Relaxed surfaces of InSbMgSe (Pmn21)

Miller indices refer to the conventional cell with roughly a = 4.4 Å, b = 8.8 Å, c = 6.3 Å. A slab's termination, or an adsorbate's site, needn't be the most stable one. Unless it was free, the lattice is the bulk crystal's, which may come from another functional.

A (010) slab (4 In, 4 Mg, 4 Sb and 4 Se atoms), relaxed in r2SCAN+rVV10 with the first 7 atoms held:
16
Lattice="4.4521 0 0 0 6.2059 0 0 0 29.8876" pbc="T T F"
In 0 6.2 11.523
In 2.226 3.097 13.666
Sb 0 1.446 13.899
Se 2.226 4.51 15.989
Mg 0 5.884 16.082
Mg 2.226 2.781 17.925
Se 0 1.407 18.019
Se 2.226 4.462 7.11
Mg 0 5.496 7.742
Mg 2.226 2.795 9.031
Se 0 1.418 9.179
Sb 2.226 4.531 11.279
Sb 2.226 4.616 20.045
In 0 0.042 20.432
In 2.226 2.749 22.079
Sb 0 1.328 22.949

A (100) slab (6 In, 6 Mg, 6 Sb and 6 Se atoms), relaxed in r2SCAN+rVV10:
24
Lattice="6.2059 0 0 0 8.8186 0 0 0 25.4702" pbc="T T F"
Sb 4.723 7.644 6.684
Se 4.484 3.421 7.263
In 3.413 1.056 7.657
Mg 3.189 5.555 7.742
In 6.007 7.731 9.198
Sb 1.308 1.264 9.429
Mg 5.841 3.505 9.417
Se 1.307 5.486 9.481
Sb 4.474 7.529 11.549
Se 4.393 3.399 11.608
In 2.989 1.064 11.668
Mg 2.687 5.368 11.692
Mg 5.79 3.451 13.779
In 6.092 7.754 13.802
Sb 1.371 1.29 13.921
Se 1.29 5.42 13.863
Se 4.41 3.332 15.989
Sb 4.411 7.555 16.042
Mg 2.738 5.313 16.053
In 2.904 1.087 16.273
Mg 0.086 3.263 17.729
In 0.31 7.763 17.813
Se 1.381 5.397 18.207
Sb 1.62 1.175 18.786

A (010) slab (4 In, 4 Mg, 4 Sb and 4 Se atoms), relaxed in r2SCAN+rVV10:
16
Lattice="4.4521 0 0 0 6.2059 0 0 0 30.1346" pbc="T T F"
Se 0 1.359 7.175
Mg 2.226 2.464 7.668
Sb 2.226 4.627 9.383
In 0 0.073 9.514
In 2.226 3.156 11.758
Sb 0 1.49 11.929
Se 2.226 4.568 14.071
Mg 0 5.945 14.122
Mg 2.226 2.842 16.013
Se 0 1.465 16.064
Sb 2.226 4.593 18.205
In 0 0.053 18.376
In 2.226 3.176 20.621
Sb 0 1.524 20.751
Mg 0 5.567 22.466
Se 2.226 4.462 22.96

A (122) slab (10 In, 10 Mg, 10 Sb and 10 Se atoms), relaxed in r2SCAN+rVV10 with the first 8 atoms held:
40
Lattice="10.7834 0 0 3.5716 10.249 0 0 0 23.5041" pbc="T T F"
Mg 9.902 8.183 11.579
Sb 10.67 2.977 11.722
Se 7.198 0.397 11.752
Mg 6.609 5.517 11.76
Se 7.323 8.034 11.84
In 9.911 0.308 11.909
In 2.665 2.888 11.878
Sb 3.806 5.423 11.925
Sb 3.424 5.616 7.005
Sb 7.29 8.202 7.027
Se 10.792 3.128 7.323
Se 7.31 0.594 7.408
Mg 9.749 0.88 7.824
In 6.106 5.851 7.798
Mg 9.922 8.556 7.851
In 2.537 3.188 7.969
Mg 9.919 4.412 9.385
Se 10.817 6.851 9.534
In 6.362 9.147 9.518
Mg 6.612 1.732 9.57
Se 7.33 4.266 9.585
In 2.755 6.618 9.61
Sb 3.574 9.28 9.57
Sb 3.821 1.504 9.72
Sb 10.745 6.743 13.847
Se 7.237 4.138 13.859
Se 3.709 1.583 13.992
Mg 6.337 1.663 13.951
Mg 6.477 9.344 13.99
In 9.961 4.072 14.232
In 2.724 6.762 14.159
Sb 3.691 9.373 14.239
Mg 6.137 5.774 15.479
Mg 2.58 3.188 15.685
In 9.714 8.495 15.691
In 9.539 0.835 15.981
Se 7.158 8.014 16.07
Se 3.75 5.396 16.193
Sb 6.84 0.723 16.612
Sb 10.771 3.2 16.744

A (120) slab (8 In, 8 Mg, 8 Sb and 8 Se atoms), relaxed in r2SCAN+rVV10:
32
Lattice="6.2059 0 0 0 12.532 0 0 0 26.9157" pbc="T T F"
In 3.627 7.311 7.197
Sb 5.224 4.64 8.44
Se 1.388 0.608 8.774
Sb 0.986 6.723 8.786
Se 4.264 9.874 9.066
Mg 5.934 11.583 9.75
In 0.118 2.56 10.098
In 3.114 5.446 10.265
Mg 2.828 11.622 10.264
Mg 5.783 8.398 10.545
Sb 4.553 0.906 11.629
Se 1.209 10.18 11.746
Sb 1.441 4.039 12.046
Se 4.289 7.049 12.123
Mg 2.659 8.599 13.347
In 6.018 11.877 13.422
In 2.915 2.237 13.494
Mg 5.762 5.515 13.569
Se 1.186 7.064 14.793
Sb 4.544 10.074 14.87
Se 4.312 3.933 15.17
Sb 1.45 0.675 15.287
Mg 2.68 5.716 16.371
Mg 5.931 2.491 16.651
In 0.011 8.668 16.651
In 3.221 11.553 16.818
Mg 2.831 2.531 17.166
Se 1.161 4.24 17.85
Se 4.491 0.974 18.142
Sb 4.089 7.39 18.129
Sb 2.121 9.473 18.475
In 0.524 6.802 19.719
